Relaxed structures: P4/mmm BaNb4O6(001) on C2/m CuAl(001)

4 cells of BaNb4O6(001) on 3 of CuAl(001), with [010] along [1-30]; the film is strained by +3.0% and +0.9% in the plane and −1.3% along its normal. The learned potential PET-MAD placed the film on the substrate, for up to three pairs of terminations. DFT then relaxed up to 6 Å on each side of the interface, with the rest of the substrate held and the rest of the film rigid, and the same atoms of each slab alone.

The interface (45 Al, 8 Ba, 45 Cu, 32 Nb and 48 O atoms), relaxed in r2SCAN+rVV10:
178
Lattice="6.0933 5.966 0 -6.0933 5.966 0 0 0 44.8" pbc="T T F"
Cu -0.001 2.421 6.548
Cu -2.032 8.387 6.548
Cu 2.03 8.387 6.548
Cu -2.035 4.031 6.596
Cu 2.027 4.031 6.596
Cu -0.004 9.997 6.596
Al -0.003 0.181 7.674
Al -2.033 2.011 7.746
Al 2.029 2.011 7.746
Al -2.034 6.147 7.674
Al 2.028 6.147 7.674
Al -0.002 7.977 7.746
Al -4.068 4.26 8.084
Al -0.006 4.26 8.084
Al 4.056 4.26 8.084
Cu -0.002 1.959 9.412
Cu -4.064 6.312 9.414
Cu -0.002 6.312 9.414
Cu 4.061 6.312 9.414
Cu -2.034 7.925 9.412
Cu 2.029 7.925 9.412
Al -2.031 5.558 10.635
Al 2.031 5.558 10.635
Al 0 11.524 10.635
Al -2.032 2.704 10.688
Al 2.03 2.704 10.688
Cu -4.065 4.131 10.677
Cu -0.003 4.131 10.677
Cu 4.059 4.131 10.677
Al -0.001 8.67 10.688
Cu -4.062 6.315 11.942
Cu 0 6.315 11.942
Cu 4.062 6.315 11.942
Cu 0 1.987 12.009
Cu -2.031 7.953 12.009
Cu 2.031 7.953 12.009
Al -4.062 4.069 13.253
Al 0 4.069 13.253
Al 4.062 4.069 13.253
Al 0 0.113 13.469
Al -2.031 6.079 13.469
Al 2.031 6.079 13.469
Al -2.031 2.123 13.684
Al 2.031 2.123 13.684
Al 0 8.088 13.684
Cu -2.031 4.204 14.928
Cu 2.031 4.204 14.928
Cu 0 10.17 14.928
Cu -4.062 5.842 14.996
Cu 0 5.842 14.996
Cu 4.062 5.842 14.996
Al 0 3.508 16.248
Al -2.031 9.474 16.248
Al 2.031 9.474 16.248
Al 0 0.62 16.3
Cu -2.031 2.064 16.274
Cu 2.031 2.064 16.274
Al -2.031 6.586 16.3
Al 2.031 6.586 16.3
Cu 0 8.03 16.274
Cu -2.045 4.241 17.564
Cu 2.045 4.241 17.564
Cu -4.061 5.865 17.62
Cu 0 5.872 17.634
Cu 4.061 5.866 17.62
Cu 0 10.217 17.553
Al -3.933 7.993 18.855
Al 3.932 7.994 18.855
Al 0 8.051 18.872
Al -0.001 0.252 19.13
Al -0.001 3.887 19.069
Al -4.158 4.14 19.306
Al 4.157 4.139 19.305
Al -1.95 6.008 19.273
Al 1.95 6.008 19.273
Cu -2.09 8.08 20.64
Cu 2.086 8.08 20.638
Cu -2.073 3.667 20.692
Cu 2.07 3.668 20.689
Cu -0.003 2.162 20.78
Cu -0.002 9.488 20.992
Cu -0.003 11.791 21.48
Cu -2.22 5.862 21.662
Cu 2.213 5.862 21.662
Al -0.002 7.144 21.668
Al -0.001 4.52 21.781
Al -4.117 4.339 22.142
Al 4.112 4.341 22.142
Al -4.152 7.382 22.08
Al 4.146 7.38 22.08
O -4.446 7.432 23.963
O 4.437 7.431 23.963
O -1.671 10.276 23.996
O 1.662 10.275 23.996
Nb -0.005 2.964 24.123
Nb -0.005 8.78 24.122
O -1.471 4.395 24.229
O 1.461 4.394 24.229
Nb -2.859 5.879 24.218
Nb 2.849 5.879 24.218
O -1.463 7.353 24.209
O 1.453 7.353 24.21
O -0.004 11.843 26.046
Nb -4.559 7.362 26.092
Nb 4.549 7.363 26.093
Nb -1.536 10.351 26.097
Nb 1.527 10.351 26.098
O -3.052 8.856 26.201
O 3.042 8.856 26.201
Nb -1.519 4.377 26.269
Nb 1.51 4.377 26.269
O -0.005 5.875 26.308
Nb -1.523 7.372 26.264
Nb 1.512 7.371 26.264
Nb -0.005 2.852 28.184
Nb -3.075 5.872 28.175
Nb 3.065 5.872 28.175
O -4.597 7.339 28.21
O 4.588 7.339 28.21
Nb -0.005 8.893 28.182
O -1.508 10.37 28.217
O 1.498 10.37 28.217
O -1.547 4.354 28.345
O 1.537 4.354 28.345
O -1.547 7.388 28.338
O 1.537 7.388 28.338
O -0.007 2.888 30.232
O -3.053 5.871 30.232
Ba -0.004 5.872 30.231
O 3.04 5.871 30.232
Ba -3.051 8.855 30.231
O -0.007 8.854 30.232
Ba 3.042 8.855 30.231
Ba -0.004 11.838 30.231
O -1.528 4.381 32.179
O 1.518 4.379 32.181
O -4.575 7.364 32.179
O -1.528 7.362 32.181
O 1.518 7.364 32.179
O 4.565 7.362 32.181
O -1.528 10.347 32.179
O 1.518 10.345 32.181
Nb -0.006 2.888 32.287
Nb -3.053 5.871 32.287
Nb 3.04 5.871 32.287
Nb -0.006 8.854 32.287
Nb -1.529 4.378 34.269
Nb 1.526 4.39 34.269
O -0.009 5.87 34.297
Nb -4.576 7.361 34.269
Nb -1.521 7.373 34.269
Nb 1.518 7.361 34.269
Nb 4.572 7.373 34.269
O -3.055 8.853 34.297
O 3.038 8.853 34.297
Nb -1.529 10.344 34.269
Nb 1.526 10.356 34.269
O -0.009 11.836 34.297
Nb -0.005 2.891 36.279
Nb -3.052 5.874 36.279
Nb 3.041 5.874 36.279
Nb -0.005 8.857 36.279
O -1.526 4.384 36.386
O 1.515 4.38 36.386
O -4.573 7.367 36.386
O -1.532 7.363 36.386
O 1.521 7.367 36.386
O 4.562 7.363 36.386
O 1.515 10.346 36.386
O -1.526 10.35 36.386
Ba -0.001 5.877 38.148
Ba -3.048 8.86 38.148
Ba 3.045 8.86 38.148
Ba -0.001 11.842 38.148
O -0.021 2.88 38.288
O -3.067 5.863 38.288
O 3.026 5.863 38.288
O -0.021 8.846 38.288

The strained slab of P4/mmm BaNb4O6(001) alone (8 Ba, 32 Nb and 48 O atoms), relaxed in r2SCAN+rVV10:
88
Lattice="6.0933 5.966 0 -6.0933 5.966 0 0 0 28" pbc="T T F"
O -1.531 4.348 6.921
O 1.513 4.348 6.921
O -4.578 7.332 6.921
O -1.533 7.332 6.921
O 1.515 7.333 6.921
O 4.56 7.332 6.92
O -1.531 10.315 6.921
O 1.514 10.314 6.921
Nb -0.008 2.863 7.024
Nb -3.056 5.845 7.024
Nb 3.04 5.845 7.024
Nb -0.008 8.827 7.024
Nb -1.53 4.349 8.954
Nb 1.515 4.352 8.954
O -0.008 5.842 9.013
Nb -4.574 7.329 8.954
Nb -1.534 7.333 8.954
Nb 1.519 7.33 8.954
Nb 4.558 7.333 8.954
O -3.055 8.825 9.013
O 3.039 8.825 9.012
Nb -1.531 10.315 8.954
Nb 1.515 10.319 8.954
O -0.008 11.808 9.012
Nb -0.009 2.858 10.989
Nb -3.056 5.841 10.988
Nb 3.038 5.841 10.988
Nb -0.009 8.824 10.989
O 1.515 4.349 11.078
O -1.532 4.35 11.078
O -4.579 7.334 11.078
O -1.531 7.332 11.078
O 1.514 7.334 11.078
O 4.562 7.332 11.078
O -1.532 10.316 11.078
O 1.515 10.315 11.078
O -0.012 2.859 13.024
O -3.058 5.842 13.024
Ba -0.009 5.843 13.023
O 3.035 5.842 13.024
Ba -3.056 8.826 13.023
O -0.012 8.825 13.024
Ba 3.037 8.826 13.023
Ba -0.009 11.809 13.023
O -1.533 4.352 14.971
O 1.513 4.35 14.973
O -4.58 7.335 14.971
O -1.533 7.333 14.973
O 1.513 7.335 14.971
O 4.56 7.333 14.973
O -1.533 10.318 14.971
O 1.513 10.316 14.973
Nb -0.011 2.859 15.079
Nb -3.058 5.842 15.079
Nb 3.035 5.842 15.079
Nb -0.011 8.825 15.079
Nb -1.534 4.349 17.061
Nb 1.521 4.361 17.06
O -0.014 5.841 17.089
Nb -4.58 7.332 17.061
Nb -1.526 7.344 17.06
Nb 1.513 7.332 17.061
Nb 4.567 7.344 17.06
O -3.06 8.824 17.089
O 3.033 8.824 17.089
Nb -1.534 10.315 17.061
Nb 1.521 10.327 17.06
O -0.014 11.807 17.089
Nb -0.01 2.862 19.071
Nb -3.057 5.845 19.071
Nb 3.036 5.845 19.071
Nb -0.01 8.828 19.071
O -1.531 4.355 19.178
O 1.51 4.351 19.178
O -4.578 7.338 19.178
O -1.537 7.334 19.178
O 1.516 7.338 19.178
O 4.557 7.334 19.178
O -1.531 10.321 19.178
O 1.51 10.316 19.178
Ba -0.006 5.847 20.94
Ba -3.053 8.83 20.94
Ba 3.04 8.83 20.94
Ba -0.006 11.813 20.94
O -0.026 2.85 21.081
O -3.072 5.833 21.081
O 3.021 5.833 21.081
O -0.026 8.816 21.081

The interface (45 Al, 8 Ba, 45 Cu, 32 Nb and 48 O atoms), relaxed in r2SCAN+rVV10:
178
Lattice="6.0933 5.966 0 -6.0933 5.966 0 0 0 44.8" pbc="T T F"
Cu -0.007 0.29 6.594
Cu -2.038 6.256 6.594
Cu 2.024 6.256 6.594
Al -4.069 7.652 6.588
Al -0.007 7.652 6.588
Al 4.055 7.652 6.588
Al -4.068 4.882 6.733
Al -0.006 4.882 6.733
Al 4.056 4.882 6.733
Cu -0.005 2.494 7.738
Cu -2.036 8.46 7.738
Cu 2.026 8.46 7.738
Cu -2.036 4.038 7.785
Cu 2.026 4.038 7.785
Cu -0.005 10.004 7.785
Al 0 0.186 9.081
Al -2.031 6.152 9.081
Al 2.031 6.152 9.081
Al -2.032 2.207 9.326
Al 2.03 2.207 9.326
Al -0.001 8.173 9.326
Al -4.066 4.18 9.571
Al -0.004 4.18 9.571
Al 4.058 4.18 9.571
Cu -0.001 1.933 10.82
Cu -4.064 6.29 10.787
Cu -0.002 6.29 10.787
Cu 4.061 6.29 10.787
Cu -2.033 7.899 10.82
Cu 2.03 7.899 10.82
Al -2.031 2.684 12.127
Al 2.031 2.684 12.127
Cu -4.062 4.128 12.101
Cu 0 4.128 12.101
Cu 4.062 4.128 12.101
Al -2.031 5.571 12.075
Al 2.031 5.571 12.075
Al 0 8.65 12.127
Al 0 11.537 12.075
Cu 0 1.987 13.447
Cu -4.062 6.315 13.379
Cu 0 6.315 13.379
Cu 4.062 6.315 13.379
Cu -2.031 7.953 13.447
Cu 2.031 7.953 13.447
Al -4.062 4.069 14.691
Al 0 4.069 14.691
Al 4.062 4.069 14.691
Al 0 0.113 14.906
Al -2.031 6.079 14.906
Al 2.031 6.079 14.906
Al -2.031 2.123 15.122
Al 2.031 2.123 15.122
Al 0 8.088 15.122
Cu -2.031 4.204 16.366
Cu 2.031 4.204 16.366
Cu -4.062 5.842 16.433
Cu 0 5.842 16.433
Cu 4.062 5.842 16.433
Cu 0 10.17 16.366
Cu -2.007 2.064 17.644
Cu -0.024 8.03 17.644
Cu 2.031 2.051 17.739
Al 2.031 6.587 17.692
Al 0.024 0.587 17.782
Al -0.001 3.524 17.76
Al -2.055 6.553 17.782
Al -2.03 9.489 17.76
Al 2.031 9.523 17.767
Cu 2.031 4.219 19.006
Cu -2.018 4.289 19.006
Cu 0.019 5.849 19.01
Cu 4.043 5.849 19.01
Cu -0.013 10.255 19.006
Cu -4.062 5.854 19.206
Al -1.933 2.047 20.177
Al -0.098 8.013 20.177
Cu 2.031 9.331 20.381
Al 2.031 6.376 20.52
Al 2.031 2.077 20.578
Al -0.036 0.253 20.735
Al -1.995 6.219 20.735
Al 0.236 4.227 20.842
Al 3.827 4.226 20.842
Cu -2.077 4.008 21.55
Cu 0.047 9.974 21.55
Cu -0.442 2.246 22.162
Cu -1.589 8.212 22.162
Al -4.062 5.225 22.284
Cu 2.031 4.943 22.366
O -4.062 5.323 24.048
O -0.913 2.124 24.087
O -1.119 8.089 24.087
Ba 2.033 8.082 24.06
Ba -0.963 5.246 24.246
O 2.032 5.221 24.205
Ba 5.026 5.247 24.246
Ba 2.032 2.222 24.33
O -2.54 3.698 26.028
O 0.512 9.664 26.027
O 0.512 0.714 26.082
Nb -1.016 2.216 26.131
O 0.506 3.711 26.078
O 3.558 3.712 26.079
O -2.542 6.679 26.082
O 0.517 6.707 26.07
O 3.548 6.706 26.07
Nb -1.014 8.182 26.13
Nb -4.062 5.184 26.164
Nb 2.032 5.209 26.207
Nb 0.512 0.715 28.163
O 2.033 2.212 28.156
Nb -2.545 3.707 28.154
Nb 0.505 3.703 28.171
Nb 3.561 3.701 28.172
O -1.016 5.195 28.157
O 5.081 5.195 28.157
Nb -2.539 6.683 28.162
Nb 0.505 6.692 28.17
Nb 3.561 6.694 28.17
O 2.032 8.182 28.165
Nb 0.518 9.675 28.154
Nb -1.015 2.213 30.151
Nb -4.061 5.196 30.151
Nb 2.032 5.196 30.151
Nb -1.015 8.179 30.151
O 0.507 0.721 30.257
O -2.539 3.704 30.257
O 0.51 3.703 30.256
O 3.554 3.704 30.257
O -2.536 6.686 30.256
O 0.507 6.687 30.257
O 3.557 6.686 30.256
O 0.51 9.669 30.256
O -1.015 2.212 32.206
Ba 2.034 2.213 32.205
O -4.062 5.195 32.206
Ba -1.013 5.196 32.205
O 2.031 5.195 32.206
Ba 5.08 5.196 32.205
O -1.015 8.178 32.206
Ba 2.034 8.179 32.205
O 0.508 0.72 34.135
O -2.539 3.703 34.135
O 0.512 3.701 34.136
O 3.554 3.703 34.135
O -2.535 6.684 34.136
O 0.508 6.686 34.135
O 3.559 6.684 34.136
O 0.512 9.666 34.136
Nb -1.013 2.211 34.234
Nb -4.059 5.194 34.234
Nb 2.034 5.194 34.234
Nb -1.013 8.177 34.234
O 2.034 2.209 36.189
O -1.013 5.192 36.189
O 5.081 5.192 36.189
O 2.034 8.175 36.189
Nb 0.519 0.713 36.271
Nb -2.528 3.696 36.271
Nb 0.507 3.701 36.273
Nb 3.565 3.696 36.271
Nb -2.54 6.684 36.273
Nb 0.519 6.679 36.271
Nb 3.553 6.684 36.273
Nb 0.507 9.667 36.273
Nb -1.007 2.219 38.182
Nb -4.054 5.202 38.182
Nb 2.039 5.202 38.182
Nb -1.007 8.185 38.182
O 0.513 0.72 38.31
O -2.534 3.703 38.31
O 0.508 3.7 38.31
O 3.56 3.703 38.31
O -2.538 6.683 38.31
O 0.513 6.686 38.31
O 3.555 6.683 38.31
O 0.508 9.666 38.31

The strained slab of P4/mmm BaNb4O6(001) alone (8 Ba, 32 Nb and 48 O atoms), relaxed in r2SCAN+rVV10:
88
Lattice="6.0933 5.966 0 -6.0933 5.966 0 0 0 28" pbc="T T F"
O -1.024 2.167 6.9
O -4.054 5.152 6.9
O 2.039 5.152 6.9
O -1.025 8.133 6.9
Ba 2.041 2.171 7.081
Ba -1.019 5.156 7.08
Ba 5.074 5.156 7.079
Ba 2.04 8.137 7.081
O 0.511 0.68 8.824
O -2.537 3.662 8.827
O 0.51 3.662 8.824
O 3.557 3.662 8.827
O -2.537 6.645 8.828
O 0.51 6.646 8.824
O 3.556 6.645 8.828
O 0.509 9.627 8.824
Nb -1.013 2.171 8.9
Nb -4.061 5.154 8.9
Nb 2.033 5.154 8.9
Nb -1.013 8.137 8.9
Nb 0.51 0.679 10.941
O 2.033 2.171 10.919
Nb -2.537 3.662 10.942
Nb 0.511 3.663 10.941
Nb 3.556 3.662 10.942
O -1.013 5.154 10.919
O 5.08 5.154 10.919
Nb -2.536 6.646 10.942
Nb 0.51 6.645 10.941
Nb 3.557 6.646 10.942
O 2.033 8.137 10.919
Nb 0.511 9.629 10.941
Nb -1.014 2.171 12.922
Nb -4.06 5.154 12.922
Nb 2.033 5.154 12.922
Nb -1.014 8.137 12.922
O 0.509 0.679 13.028
O -2.538 3.662 13.028
O 0.512 3.661 13.028
O 3.555 3.662 13.028
O -2.535 6.644 13.028
O 0.509 6.645 13.028
O 3.558 6.644 13.028
O 0.512 9.627 13.028
O -1.014 2.17 14.978
Ba 2.035 2.171 14.976
O -4.061 5.153 14.978
Ba -1.012 5.154 14.976
O 2.032 5.153 14.978
Ba 5.081 5.154 14.976
O -1.014 8.136 14.978
Ba 2.035 8.137 14.976
O 0.509 0.678 16.906
O -2.538 3.661 16.906
O 0.513 3.659 16.907
O 3.556 3.661 16.906
O -2.533 6.642 16.907
O 0.509 6.644 16.906
O 3.56 6.642 16.907
O 0.513 9.625 16.907
Nb -1.012 2.17 17.005
Nb -4.058 5.153 17.005
Nb 2.035 5.153 17.005
Nb -1.012 8.136 17.005
Nb 0.52 0.672 19.043
O 2.035 2.167 18.961
Nb -2.526 3.655 19.043
Nb 0.508 3.66 19.044
Nb 3.567 3.655 19.043
O -1.011 5.15 18.961
O 5.082 5.15 18.961
Nb -2.539 6.643 19.044
Nb 0.52 6.638 19.043
Nb 3.555 6.643 19.044
O 2.035 8.133 18.961
Nb 0.508 9.626 19.044
Nb -1.006 2.177 20.954
Nb -4.053 5.16 20.954
Nb 2.041 5.16 20.954
Nb -1.006 8.143 20.954
O 0.514 0.678 21.081
O -2.532 3.661 21.081
O 0.509 3.658 21.082
O 3.561 3.661 21.081
O -2.537 6.641 21.082
O 0.514 6.644 21.081
O 3.556 6.641 21.082
O 0.509 9.624 21.082

The interface (45 Al, 8 Ba, 45 Cu, 32 Nb and 48 O atoms), relaxed in r2SCAN+rVV10:
178
Lattice="6.0933 5.966 0 -6.0933 5.966 0 0 0 44.8" pbc="T T F"
Cu -0.007 0.29 6.649
Cu -2.038 6.256 6.649
Cu 2.024 6.256 6.649
Al -4.069 7.652 6.643
Al -0.007 7.652 6.643
Al 4.055 7.652 6.643
Al -4.068 4.882 6.788
Al -0.006 4.882 6.788
Al 4.056 4.882 6.788
Cu -0.005 2.494 7.794
Cu -2.036 4.038 7.84
Cu 2.026 4.038 7.84
Cu -2.036 8.46 7.794
Cu 2.026 8.46 7.794
Cu -0.005 10.004 7.84
Al 0 0.186 9.136
Al -2.031 6.152 9.136
Al 2.031 6.152 9.136
Al -2.032 2.207 9.381
Al 2.03 2.207 9.381
Al -0.001 8.173 9.381
Al -4.066 4.18 9.626
Al -0.004 4.18 9.626
Al 4.058 4.18 9.626
Cu -4.064 6.29 10.842
Cu -0.002 6.29 10.842
Cu 4.061 6.29 10.842
Cu -0.001 1.933 10.875
Cu -2.033 7.899 10.875
Cu 2.03 7.899 10.875
Al -2.031 5.571 12.13
Al 2.031 5.571 12.13
Al 0 11.537 12.13
Al -2.031 2.684 12.182
Al 2.031 2.684 12.182
Cu -4.062 4.128 12.156
Cu 0 4.128 12.156
Cu 4.062 4.128 12.156
Al 0 8.65 12.182
Cu -4.062 6.315 13.434
Cu 0 6.315 13.434
Cu 4.062 6.315 13.434
Cu 0 1.987 13.502
Cu -2.031 7.953 13.502
Cu 2.031 7.953 13.502
Al -4.062 4.069 14.746
Al 0 4.069 14.746
Al 4.062 4.069 14.746
Al 0 0.113 14.961
Al -2.031 6.079 14.961
Al 2.031 6.079 14.961
Al -2.031 2.123 15.177
Al 2.031 2.123 15.177
Al 0 8.088 15.177
Cu -2.031 4.204 16.421
Cu 2.031 4.204 16.421
Cu 0 10.17 16.421
Cu -4.062 5.842 16.488
Cu 0 5.842 16.488
Cu 4.062 5.842 16.488
Cu -2.031 2.065 17.749
Al 0 0.616 17.8
Cu 2.03 2.067 17.779
Al 0.004 3.527 17.784
Al -2.031 6.551 17.832
Al 2.03 6.582 17.8
Cu 0.001 8.033 17.779
Al -2.031 9.467 17.776
Al 2.027 9.493 17.784
Cu 4.062 5.843 19.038
Cu -2.031 4.206 19.077
Cu 2.042 4.232 19.061
Cu -4.093 5.877 19.079
Cu 0.03 5.876 19.078
Cu -0.011 10.199 19.061
Al 4.062 7.842 20.363
Al 1.972 1.992 20.462
Al 0.058 7.957 20.461
Al -4.152 4.121 20.732
Al 0.089 4.122 20.732
Al 4.062 4.224 20.748
Al -2.031 6.019 20.734
Al 0.055 0.061 20.838
Al 1.976 6.027 20.836
Cu -2.032 3.782 21.683
Cu -2.031 8.114 21.774
Cu -0.092 2.128 22.083
Cu 2.074 3.856 22.138
Cu 2.122 8.094 22.083
Cu -0.044 9.821 22.139
O -0.484 1.646 24.054
Nb -2.036 3.142 24.13
O 2.506 4.525 24.085
Nb -5.024 6.057 24.106
Nb 0.951 6.057 24.108
O -3.562 7.531 24.141
O -0.508 7.532 24.141
O 2.508 7.612 24.054
Nb -2.037 9.047 24.149
O -0.482 10.49 24.084
O -3.565 4.596 24.158
O -0.505 4.595 24.158
Nb -0.497 1.586 26.116
Nb 2.523 4.586 26.139
O 4.058 6.071 26.14
Nb 2.522 7.554 26.117
Nb -0.499 10.555 26.138
O 1.012 3.086 26.182
Nb -3.569 4.589 26.192
Nb -0.501 4.592 26.192
O -2.035 6.07 26.23
Nb -3.571 7.547 26.172
Nb -0.498 7.545 26.172
O 1.012 9.052 26.182
O -0.52 1.589 28.236
Nb -2.035 3.079 28.16
Nb -5.088 6.073 28.163
Nb 1.018 6.073 28.163
O 2.544 7.554 28.236
Nb -2.035 9.055 28.16
O -3.562 4.57 28.298
O -0.507 4.569 28.298
O 2.543 4.587 28.251
O -3.561 7.571 28.286
O -0.508 7.572 28.286
O -0.518 10.552 28.252
O -2.037 3.088 30.216
Ba 1.012 3.089 30.215
O -5.084 6.071 30.216
Ba -2.035 6.072 30.215
O 1.009 6.071 30.216
Ba 4.058 6.072 30.215
O -2.037 9.055 30.216
Ba 1.012 9.055 30.215
O -0.512 1.599 32.163
O -3.559 4.582 32.163
O -0.512 4.58 32.165
O 2.534 4.582 32.163
O -3.559 7.563 32.165
O -0.512 7.565 32.163
O 2.534 7.563 32.165
O -0.512 10.546 32.165
Nb -2.037 3.089 32.271
Nb -5.083 6.072 32.271
Nb 1.01 6.072 32.271
Nb -2.037 9.055 32.271
Nb -0.513 1.595 34.252
O 1.007 3.087 34.281
Nb -3.56 4.578 34.252
Nb -0.505 4.591 34.252
Nb 2.534 4.578 34.252
O -2.039 6.07 34.281
O 4.054 6.07 34.281
Nb -3.552 7.574 34.252
Nb -0.513 7.561 34.252
Nb 2.542 7.574 34.252
O 1.007 9.053 34.281
Nb -0.505 10.557 34.252
Nb -2.036 3.091 36.263
Nb -5.083 6.074 36.263
Nb 1.011 6.074 36.263
Nb -2.036 9.057 36.263
O -0.51 1.602 36.37
O -3.557 4.585 36.37
O -0.516 4.58 36.369
O 2.537 4.585 36.37
O -3.562 7.563 36.369
O -0.51 7.568 36.37
O 2.531 7.563 36.369
O -0.516 10.546 36.369
Ba 1.015 3.094 38.131
Ba -2.032 6.077 38.131
Ba 4.061 6.077 38.131
Ba 1.015 9.06 38.131
O -2.051 3.08 38.272
O -5.098 6.063 38.272
O 0.996 6.063 38.272
O -2.051 9.046 38.272
